Relaxed structures: Pm-3m PaIr3(100) on P4/nmm LaCuOS(001)

1 cell of PaIr3(100) on 1 of LaCuOS(001), with [001] along [100]; the film is strained by −2.1% and −2.1% in the plane and +1.9% along its normal. The learned potential PET-MAD placed the film on the substrate, for up to three pairs of terminations. DFT then relaxed up to 6 Å on each side of the interface, with the rest of the substrate held and the rest of the film rigid, and the same atoms of each slab alone.

The interface (6 Cu, 9 Ir, 6 La, 6 O, 3 Pa and 6 S atoms), relaxed in r2SCAN+rVV10:
36
Lattice="3.9645 0 0 0 3.9645 0 0 0 50.4" pbc="T T F"
Cu 3.958 3.955 6.667
S 0.002 1.972 7.452
La 1.985 0.001 9.204
O 0.003 0 10.443
O 1.984 1.983 10.461
La 0.002 1.982 11.722
S 1.982 0 13.315
Cu 0 0 14.663
Cu 1.982 1.982 14.663
S 0 1.982 16.011
La 1.982 0 17.629
O 0 0 18.895
O 1.982 1.982 18.895
La 0 1.982 20.161
S 1.982 0 21.779
Cu 0 0 23.127
Cu 1.982 1.982 23.127
S 0 1.982 24.475
La 1.976 3.937 26.086
O 1.976 1.951 27.339
O 3.958 3.933 27.362
La 3.958 1.947 28.617
S 1.972 3.919 30.184
Cu 1.97 1.89 31.592
Ir 3.953 3.851 31.666
Pa 3.951 1.829 33.691
Ir 1.969 3.807 33.676
Ir 3.952 3.807 35.746
Ir 1.969 1.826 35.763
Pa 3.951 1.828 37.8
Ir 1.97 3.81 37.799
Ir 3.953 3.81 39.826
Ir 1.97 1.828 39.879
Ir 1.968 3.807 41.851
Pa 3.95 1.824 42.079
Ir 1.965 1.827 43.738

The slab of P4/nmm LaCuOS(001) alone (6 Cu, 6 La, 6 O and 6 S atoms), relaxed in r2SCAN+rVV10:
24
Lattice="3.9645 0 0 0 3.9645 0 0 0 38.4" pbc="T T F"
Cu 3.958 3.955 6.969
S 0.002 1.972 7.754
La 1.985 0.001 9.506
O 0.003 0 10.745
O 1.984 1.983 10.763
La 0.002 1.982 12.024
S 1.982 0 13.617
Cu 0 0 14.965
Cu 1.982 1.982 14.965
S 0 1.982 16.312
La 1.982 0 17.931
O 0 0 19.197
O 1.982 1.982 19.197
La 0 1.982 20.463
S 1.982 0 22.081
Cu 0 0 23.429
Cu 1.982 1.982 23.429
S 0 1.982 24.777
La 1.981 0 26.394
O 0 0.001 27.65
O 1.982 1.983 27.668
La 3.963 1.983 28.926
S 1.982 0.002 30.69
Cu 1.982 1.984 31.456

The strained slab of Pm-3m PaIr3(100) alone (9 Ir and 3 Pa atoms), relaxed in r2SCAN+rVV10:
12
Lattice="3.9645 0 0 0 3.9645 0 0 0 25.6" pbc="T T F"
Ir 3.945 3.715 6.896
Pa 3.944 1.733 8.579
Ir 1.962 3.715 8.771
Ir 3.945 3.715 10.75
Ir 1.963 1.732 10.774
Pa 3.944 1.733 12.8
Ir 1.962 3.715 12.8
Ir 3.946 3.716 14.826
Ir 1.963 1.733 14.879
Ir 1.961 3.712 16.851
Pa 3.943 1.729 17.079
Ir 1.958 1.732 18.739

The interface (6 Cu, 9 Ir, 6 La, 6 O, 3 Pa and 6 S atoms), relaxed in r2SCAN+rVV10:
36
Lattice="3.9645 0 0 0 3.9645 0 0 0 50.4" pbc="T T F"
Cu 3.958 3.955 6.728
S 0.002 1.972 7.513
La 1.985 0.001 9.265
O 0.003 0 10.504
O 1.984 1.983 10.522
La 0.002 1.982 11.783
S 1.982 0 13.376
Cu 0 0 14.724
Cu 1.982 1.982 14.724
S 0 1.982 16.071
La 1.982 0 17.69
O 0 0 18.956
O 1.982 1.982 18.956
La 0 1.982 20.222
S 1.982 0 21.84
Cu 0 0 23.188
Cu 1.982 1.982 23.188
S 0 1.982 24.536
La 2.004 0.001 26.146
O 0.02 0.001 27.405
O 2.009 1.983 27.424
La 0.044 1.983 28.677
S 1.835 0.003 30.379
Cu 2.439 1.986 31.348
Pa 1.301 0.004 33.288
Ir 3.313 1.986 33.639
Ir 3.308 0.004 35.552
Ir 1.329 1.987 35.556
Pa 1.331 0.004 37.573
Ir 3.314 1.987 37.614
Ir 3.316 0.004 39.636
Ir 1.333 1.986 39.637
Ir 3.317 1.983 41.684
Pa 1.332 0.001 41.773
Ir 1.34 1.987 43.663
Ir 3.317 3.96 43.665

The strained slab of Pm-3m PaIr3(100) alone (9 Ir and 3 Pa atoms), relaxed in r2SCAN+rVV10:
12
Lattice="3.9645 0 0 0 3.9645 0 0 0 24" pbc="T T F"
Pa 1.387 0.01 6.874
Ir 3.37 1.992 7.127
Ir 3.37 0.01 9.064
Ir 1.387 1.993 9.064
Pa 1.387 0.01 11.096
Ir 3.37 1.993 11.12
Ir 3.37 0.011 13.15
Ir 1.387 1.993 13.151
Ir 3.372 1.989 15.198
Pa 1.387 0.007 15.287
Ir 3.372 0.002 17.179
Ir 1.394 1.993 17.177

The interface (6 Cu, 9 Ir, 6 La, 6 O, 3 Pa and 6 S atoms), relaxed in r2SCAN+rVV10:
36
Lattice="3.9645 0 0 0 3.9645 0 0 0 50.4" pbc="T T F"
Cu 3.958 3.955 6.9
S 0.002 1.972 7.685
La 1.985 0.001 9.437
O 0.003 0 10.675
O 1.984 1.983 10.694
La 0.002 1.982 11.955
S 1.982 0 13.548
Cu 0 0 14.895
Cu 1.982 1.982 14.895
S 0 1.982 16.243
La 1.982 0 17.861
O 0 0 19.128
O 1.982 1.982 19.128
La 0 1.982 20.394
S 1.982 0 22.012
Cu 0 0 23.36
Cu 1.982 1.982 23.36
S 0 1.982 24.707
La 1.978 0.002 26.318
O 3.96 0.003 27.568
O 1.977 1.985 27.59
La 3.959 1.986 28.849
S 1.974 0.007 30.465
Cu 1.972 1.99 31.519
Ir 1.97 0.008 33.11
Ir 3.953 1.991 33.215
Pa 3.952 0.008 35.094
Ir 1.97 1.99 35.178
Ir 1.97 0.009 37.204
Ir 3.952 1.991 37.209
Pa 3.951 0.008 39.25
Ir 1.971 1.992 39.257
Ir 1.971 0.009 41.336
Ir 3.954 1.99 41.335
Ir 1.972 1.987 43.284
Pa 3.954 0.005 43.527

The strained slab of Pm-3m PaIr3(100) alone (9 Ir and 3 Pa atoms), relaxed in r2SCAN+rVV10:
12
Lattice="3.9645 0 0 0 3.9645 0 0 0 24" pbc="T T F"
Ir 1.966 0.012 6.83
Ir 3.95 1.996 6.83
Pa 3.948 0.013 8.738
Ir 1.966 1.995 8.839
Ir 1.966 0.013 10.86
Ir 3.949 1.995 10.86
Pa 3.947 0.012 12.904
Ir 1.967 1.997 12.912
Ir 1.967 0.014 14.99
Ir 3.95 1.994 14.99
Ir 1.968 1.991 16.938
Pa 3.951 0.009 17.181
